Relaxed point defects in Bi14MoO24 (P1)

Each is one defect in a periodic cell, named by the atoms that it adds and removes. Nearby atoms may have rearranged, and its site needn't be the most stable one. Unless it was free, the lattice is the bulk crystal's, which may come from another functional.

Pb in place of one Bi atom (Bi27Mo2O48Pb, charge +1), loosely relaxed in r2SCAN:
78
Lattice="-4.4183 4.3373 8.6306 4.3179 -4.4639 8.6253 8.7987 8.7839 -0.0064" pbc="T T T"
O 7.604 7.478 1.32
O 3.263 3.163 1.533
O 0.423 1.557 1.556
O 4.795 6.251 1.569
Pb 5.953 8.007 2.632
Bi 4.331 4.379 2.882
Bi 2.524 0.965 3.043
O 7.004 9.599 3.647
O 2.549 5.31 3.678
O 6.731 6.155 3.731
O 4.529 8.349 4.324
O 1.506 -0.676 4.405
O 4.165 -0.103 4.409
O 1.019 1.997 4.428
O 3.667 2.562 4.399
Mo 6.911 5.627 5.447
O 8.104 4.345 5.557
Bi 5.139 10.099 5.644
Bi 3.097 -1.559 5.735
Bi 5.065 1.445 5.714
Bi 3.08 7.151 5.687
Bi 0.082 0.412 5.799
Bi 2.028 3.448 5.792
O 5.348 5.058 6.012
O -0.47 4.393 6.085
O 7.447 6.997 6.416
O 4.126 8.648 6.964
O 1.554 -0.665 7.091
O 4.212 -0.124 7.085
O 3.653 2.51 7.141
O 1.488 8.028 7.088
O 1.016 1.987 7.163
O 2.559 5.319 7.809
O 11.328 5.276 7.802
O 7.011 9.662 7.817
O 7.13 0.805 7.896
Bi 2.702 9.719 8.449
Bi 2.61 0.951 8.471
Bi 6.025 -0.875 8.638
Bi 4.303 4.345 8.639
Bi 13.077 4.288 8.622
Bi 0.794 6.268 8.636
Bi 9.571 6.265 8.578
Bi 6.021 7.936 8.611
Bi -0.857 2.679 8.688
Bi 7.919 2.702 8.691
O 3.204 3.085 9.945
O 9.014 4.589 9.92
O 4.744 9.096 9.853
O 1.815 -1.405 10.027
O 4.76 0.197 9.97
O 0.346 1.54 10.01
O 6.217 3.051 10.047
O 0.349 4.554 10.043
O 1.869 7.443 9.99
O -2.504 3.098 10.137
O 7.556 7.47 10.109
O 4.758 5.892 10.248
Bi 3.461 -1.827 11.447
Bi 5.146 1.819 11.387
Bi 1.592 3.544 11.414
Bi 8.713 8.699 11.415
Bi 5.207 10.621 11.416
Bi 3.476 7.053 11.476
Bi 6.727 5.344 11.581
O 2.456 0.819 12.347
O 2.465 5.346 12.287
O 6.957 9.66 12.274
O 5.939 3.747 13.03
O 5.307 6.391 12.961
O 7.953 6.648 13.05
Mo 2.533 0.959 14.113
Bi 6.445 7.716 14.375
O 2.826 2.659 14.536
Bi 4.415 4.73 14.459
O 0.97 0.447 14.755
O 5.39 6.317 15.737
O 8.06 6.803 15.766

Pb in place of one Bi atom (Bi27Mo2O48Pb, atomic moments summing to 0.9 μB), loosely relaxed in r2SCAN:
78
Lattice="-4.4183 4.3373 8.6306 4.3179 -4.4639 8.6253 8.7987 8.7839 -0.0064" pbc="T T T"
O 7.701 7.424 1.258
O 4.775 6.117 1.449
O 3.255 3.15 1.491
O 0.392 1.502 1.606
Pb 5.992 8 2.68
Bi 4.344 4.382 2.825
Bi 2.495 0.979 3.039
O 2.561 5.312 3.66
O 6.81 5.682 3.702
O 6.96 9.775 3.759
O 4.263 8.557 4.34
O 1.473 -0.647 4.387
O 4.149 -0.133 4.391
O 1.015 2.039 4.417
O 3.653 2.524 4.405
Mo 6.951 5.51 5.468
Bi 3.05 -1.554 5.711
Bi 5.059 1.417 5.705
Bi 3.059 7.199 5.716
Bi 5.102 10.169 5.66
Bi 0.047 0.449 5.8
Bi 2.065 3.459 5.779
O 8.221 4.341 5.851
O -0.428 4.456 6.044
O 5.382 4.962 6.057
O 7.347 7.09 6.168
O 4.157 8.647 7.021
O 1.53 -0.646 7.075
O 4.188 -0.147 7.063
O 3.666 2.489 7.139
O 1.478 8.044 7.073
O 1.025 2.024 7.162
O 7.067 0.809 7.827
O 2.582 5.331 7.828
O 11.315 5.258 7.819
O 7.05 9.666 7.81
Bi 2.61 0.953 8.462
Bi 2.693 9.764 8.483
Bi 6.014 -0.873 8.6
Bi 4.33 4.346 8.647
Bi 9.543 6.247 8.591
Bi 0.802 6.266 8.635
Bi 6.038 7.942 8.588
Bi -0.835 2.697 8.682
Bi 7.913 2.694 8.667
O 4.767 0.232 9.907
O 3.206 3.084 9.939
O 8.999 4.56 9.886
O 4.769 9.076 9.856
O 1.806 -1.425 10.027
O 0.353 1.576 10.015
O 0.367 4.552 10.02
O 1.862 7.438 10.011
O -2.491 3.104 10.114
O 6.244 3.07 10.081
O 7.595 7.481 10.077
O 4.756 5.91 10.211
Bi 3.465 -1.781 11.449
Bi 5.16 1.817 11.385
Bi 1.591 3.523 11.402
Bi 8.692 8.701 11.424
Bi 5.192 10.638 11.382
Bi 3.497 7.046 11.467
Bi 6.815 5.29 11.65
O 2.464 0.864 12.319
O 2.487 5.331 12.271
O 6.932 9.664 12.261
O 5.853 3.698 13.014
O 5.328 6.36 13
O 7.972 6.778 13.019
Mo 2.532 0.973 14.086
Bi 4.391 4.748 14.449
Bi 6.402 7.75 14.389
O 2.745 2.676 14.541
O 0.991 0.367 14.694
O 8.017 6.817 15.75
O 5.373 6.325 15.761
Bi 8.68 8.643 17.241

Pb in place of one Bi atom (Bi27Mo2O48Pb, charge -1), loosely relaxed in r2SCAN:
78
Lattice="-4.4183 4.3373 8.6306 4.3179 -4.4639 8.6253 8.7987 8.7839 -0.0064" pbc="T T T"
Bi 8.787 8.783 0.007
O 7.64 7.527 1.29
O 4.819 6.025 1.365
O 0.393 1.594 1.51
O 3.318 3.146 1.455
Bi 4.368 4.374 2.827
Bi 6.035 7.97 2.769
Bi 2.539 0.983 3.063
O 6.97 9.739 3.642
O 6.94 5.346 3.694
O 2.656 5.414 3.66
O 1.509 -0.643 4.361
O 4.149 -0.099 4.374
O 1.007 2.015 4.377
O 3.628 2.533 4.381
Mo 6.972 5.427 5.464
Bi 3.065 -1.553 5.737
Bi 5.028 1.447 5.75
Bi 3.057 7.22 5.722
Bi 5.081 10.189 5.721
Bi 0.062 0.417 5.791
Bi 2.04 3.423 5.806
O 5.397 4.878 6.03
O 7.223 7.109 5.958
O -0.52 4.425 6.065
O 8.282 4.39 6.061
O 1.443 -0.802 7.034
O 4.238 -0.181 7.034
O 0.937 2.012 7.105
O 3.655 2.554 7.098
O 1.499 8.114 7.081
O 4.178 8.638 7.06
O 7.026 0.868 7.817
O 2.587 5.331 7.815
O 11.332 5.28 7.8
O 7.04 9.654 7.818
Bi 2.62 9.732 8.478
Bi 6.029 -0.872 8.598
Pb 2.58 0.907 8.633
Bi 4.339 4.347 8.628
Bi 9.563 6.223 8.609
Bi 0.807 6.263 8.64
Bi 6.028 7.923 8.616
Bi -0.853 2.679 8.653
Bi 7.934 2.678 8.671
O 4.782 9.053 9.895
O 1.79 -1.435 10.045
O 4.87 0.188 9.992
O 3.291 3.175 10.043
O 9.118 4.538 10.023
O 0.405 4.596 10.026
O 1.909 7.46 9.964
O 0.248 1.64 10.103
O -2.546 3.094 10.067
O 6.288 3.084 10.104
O 4.806 5.971 10.135
O 7.595 7.477 10.105
Bi 3.472 -1.775 11.438
Bi 5.195 1.834 11.399
Bi 1.614 3.57 11.425
Bi 3.54 7.068 11.422
Bi 8.68 8.714 11.445
Bi 5.194 10.645 11.394
Bi 6.871 5.308 11.674
O 2.47 0.898 12.316
O 2.537 5.356 12.277
O 6.882 9.615 12.281
O 5.828 3.706 13.024
O 8.506 4.172 13.013
O 5.355 6.376 13.015
O 7.993 6.823 13.033
Mo 2.507 1.001 14.083
Bi 4.388 4.787 14.411
Bi 6.416 7.785 14.4
O 2.804 2.688 14.554
O 0.929 0.464 14.668
O 8.008 6.806 15.748
O 5.377 6.342 15.764

Pb in place of one Bi atom (Bi27Mo2O48Pb, charge +1), loosely relaxed in HSE06:
78
Lattice="-4.4183 4.3373 8.6306 4.3179 -4.4639 8.6253 8.7987 8.7839 -0.0064" pbc="T T T"
O 7.564 7.477 1.311
O 3.259 3.199 1.527
O 0.397 1.536 1.558
O 4.782 6.261 1.603
Pb 5.946 7.994 2.633
Bi 4.313 4.394 2.876
Bi 2.509 0.961 3.072
O 6.997 9.58 3.622
O 2.55 5.33 3.653
O 6.724 6.207 3.776
O 4.549 8.331 4.31
O 1.518 -0.672 4.411
O 4.146 -0.085 4.412
O 1.022 1.977 4.438
O 3.643 2.558 4.403
Mo 6.916 5.663 5.473
O 8.096 4.393 5.571
Bi 5.125 10.087 5.622
Bi 3.102 -1.541 5.731
Bi 5.042 1.454 5.7
Bi 3.08 7.163 5.662
Bi 0.096 0.396 5.803
Bi 2.006 3.428 5.795
O -0.463 4.401 6.122
O 5.375 5.108 6.061
O 7.463 7.01 6.443
O 4.118 8.65 6.926
O 1.568 -0.67 7.08
O 4.199 -0.103 7.064
O 1.025 1.965 7.149
O 3.635 2.506 7.122
O 1.499 8.025 7.069
O 2.556 5.311 7.821
O 11.323 5.258 7.812
O 7.01 9.674 7.819
O 7.142 0.819 7.912
Bi 2.621 0.946 8.434
Bi 2.715 9.717 8.411
Bi 6.049 -0.848 8.639
Bi 13.045 4.283 8.642
Bi 4.286 4.355 8.637
Bi 9.589 6.233 8.59
Bi 0.807 6.256 8.635
Bi 6.041 7.962 8.612
Bi -0.87 2.661 8.701
Bi 7.921 2.697 8.72
O 4.757 9.11 9.837
O 4.776 0.225 9.941
O 3.196 3.099 9.937
O 9.033 4.583 9.928
O 1.818 -1.44 10.027
O 0.326 1.531 10.01
O 6.221 3.046 10.039
O 0.379 4.56 10.033
O 1.881 7.425 9.98
O -2.494 3.074 10.137
O 7.547 7.496 10.103
O 4.735 5.882 10.252
Bi 3.432 -1.868 11.437
Bi 5.151 1.806 11.357
Bi 1.601 3.547 11.396
Bi 8.698 8.717 11.396
Bi 5.222 10.601 11.399
Bi 3.456 7.043 11.47
Bi 6.696 5.351 11.585
O 6.956 9.652 12.248
O 2.46 5.34 12.259
O 2.47 0.819 12.406
O 5.957 3.772 13.031
O 5.297 6.388 12.954
O 7.929 6.61 13.061
Mo 2.555 0.962 14.152
Bi 6.446 7.687 14.37
Bi 4.428 4.716 14.466
O 2.862 2.644 14.574
O 1.013 0.47 14.808
O 5.405 6.293 15.716
O 8.052 6.79 15.75

Pb in place of one Bi atom (Bi27Mo2O48Pb, atomic moments summing to 0.9 μB), relaxed in HSE06:
78
Lattice="-4.4183 4.3373 8.6306 4.3179 -4.4639 8.6253 8.7987 8.7839 -0.0064" pbc="T T T"
O 7.669 7.436 1.248
O 3.253 3.181 1.482
O 4.76 6.12 1.458
O 0.364 1.488 1.606
Pb 6.001 8.012 2.667
Bi 4.329 4.402 2.812
Bi 2.481 0.978 3.063
O 2.563 5.321 3.634
O 6.948 9.749 3.724
O 6.82 5.687 3.753
O 4.254 8.565 4.337
O 1.482 -0.637 4.39
O 4.133 -0.117 4.393
O 1.009 2.022 4.421
O 3.629 2.521 4.406
Mo 6.973 5.516 5.498
Bi 5.072 10.171 5.646
Bi 3.048 -1.531 5.705
Bi 5.03 1.427 5.694
Bi 3.063 7.218 5.708
Bi 0.058 0.434 5.799
Bi 2.047 3.439 5.776
O 8.234 4.362 5.881
O -0.421 4.465 6.076
O 5.432 4.977 6.111
O 7.377 7.078 6.2
O 4.172 -0.129 7.046
O 4.146 8.661 7.002
O 1.537 -0.646 7.06
O 1.028 2.004 7.143
O 3.646 2.485 7.121
O 1.492 8.048 7.058
O 7.06 0.829 7.835
O 2.581 5.325 7.835
O 11.321 5.258 7.829
O 7.043 9.679 7.81
Bi 2.614 0.955 8.428
Bi 2.699 9.765 8.457
Bi 6.034 -0.848 8.605
Bi 13.082 4.306 8.618
Bi 0.82 6.25 8.641
Bi 9.566 6.226 8.601
Bi 6.058 7.966 8.59
Bi -0.852 2.684 8.687
Bi 7.903 2.688 8.682
Bi 4.313 4.356 8.654
O 4.784 9.09 9.843
O 4.777 0.242 9.893
O 3.193 3.093 9.931
O 9.032 4.556 9.895
O 1.814 -1.446 10.022
O 0.331 1.573 10.012
O 0.39 4.558 10.015
O 1.876 7.42 10.004
O -2.488 3.084 10.11
O 6.249 3.055 10.078
O 7.592 7.51 10.065
O 4.739 5.897 10.212
Bi 3.436 -1.808 11.439
Bi 5.171 1.802 11.363
Bi 1.603 3.535 11.385
Bi 8.675 8.722 11.402
Bi 5.2 10.623 11.363
Bi 3.478 7.023 11.452
Bi 6.805 5.285 11.673
O 6.931 9.668 12.234
O 2.481 5.325 12.253
O 2.479 0.86 12.37
O 5.862 3.707 13.022
O 5.326 6.344 13.007
O 7.948 6.767 13.026
Mo 2.553 0.97 14.117
Bi 6.39 7.727 14.387
Bi 4.403 4.737 14.454
O 2.771 2.656 14.574
O 1.034 0.382 14.741
O 5.382 6.306 15.748
O 8.004 6.811 15.735

Pb in place of one Bi atom (Bi27Mo2O48Pb, charge -1), loosely relaxed in HSE06:
78
Lattice="-4.4183 4.3373 8.6306 4.3179 -4.4639 8.6253 8.7987 8.7839 -0.0064" pbc="T T T"
O 7.725 7.424 1.222
O 4.777 5.942 1.297
O 3.247 3.156 1.466
O 0.352 1.484 1.629
Bi 4.347 4.383 2.774
Pb 6.089 7.962 2.845
Bi 2.477 0.983 3.058
O 2.601 5.341 3.601
O 6.995 5.192 3.794
O 6.942 9.916 3.82
O 1.457 -0.626 4.381
O 4.112 -0.138 4.392
O 1.017 2.029 4.421
O 3.625 2.504 4.402
Mo 7.02 5.404 5.529
Bi 3.006 -1.541 5.705
Bi 5.015 1.402 5.703
Bi 5.071 10.246 5.693
Bi 0.026 0.455 5.768
Bi 2.061 3.426 5.781
Bi 3.058 7.271 5.753
O 7.299 7.094 5.928
O -0.468 4.445 6.069
O 5.465 4.894 6.142
O 8.316 4.418 6.19
O 4.153 -0.158 7.043
O 1.507 -0.637 7.053
O 1.015 2.015 7.139
O 3.627 2.45 7.104
O 1.506 8.104 7.062
O 4.195 8.658 7.077
O 6.988 0.885 7.791
O 2.576 5.302 7.832
O 7.038 9.68 7.822
O 11.306 5.245 7.859
Bi 2.584 0.914 8.429
Bi 2.635 9.811 8.479
Bi 6.027 -0.825 8.584
Bi 4.326 4.336 8.648
Bi 13.084 4.325 8.647
Bi 0.819 6.237 8.636
Bi 6.045 7.952 8.595
Bi -0.851 2.685 8.669
Bi 7.929 2.69 8.684
Bi 9.547 6.172 8.688
O 4.787 0.287 9.849
O 3.197 3.1 9.945
O 4.813 9.029 9.906
O 1.837 -1.411 10.015
O 0.336 1.587 9.99
O 0.396 4.585 10.02
O 9.059 4.561 10.027
O 1.874 7.41 9.996
O -2.475 3.078 10.105
O 6.279 3.073 10.103
O 4.747 5.925 10.107
O 7.595 7.506 10.099
Bi 5.179 10.637 11.35
Bi 5.191 1.82 11.373
Bi 1.604 3.53 11.378
Bi 3.509 7.018 11.403
Bi 8.666 8.727 11.431
Bi 3.447 -1.757 11.458
Bi 6.902 5.307 11.693
O 2.527 5.297 12.238
O 6.922 9.699 12.239
O 2.493 0.908 12.36
O 5.808 3.666 13.009
O 5.371 6.343 13.039
O 7.996 6.891 12.996
O 8.396 4.272 13.077
Mo 2.539 0.994 14.109
Bi 4.411 4.758 14.401
Bi 6.391 7.77 14.402
O 2.796 2.668 14.59
O 0.991 0.436 14.687
O 7.967 6.824 15.711
O 5.38 6.328 15.757
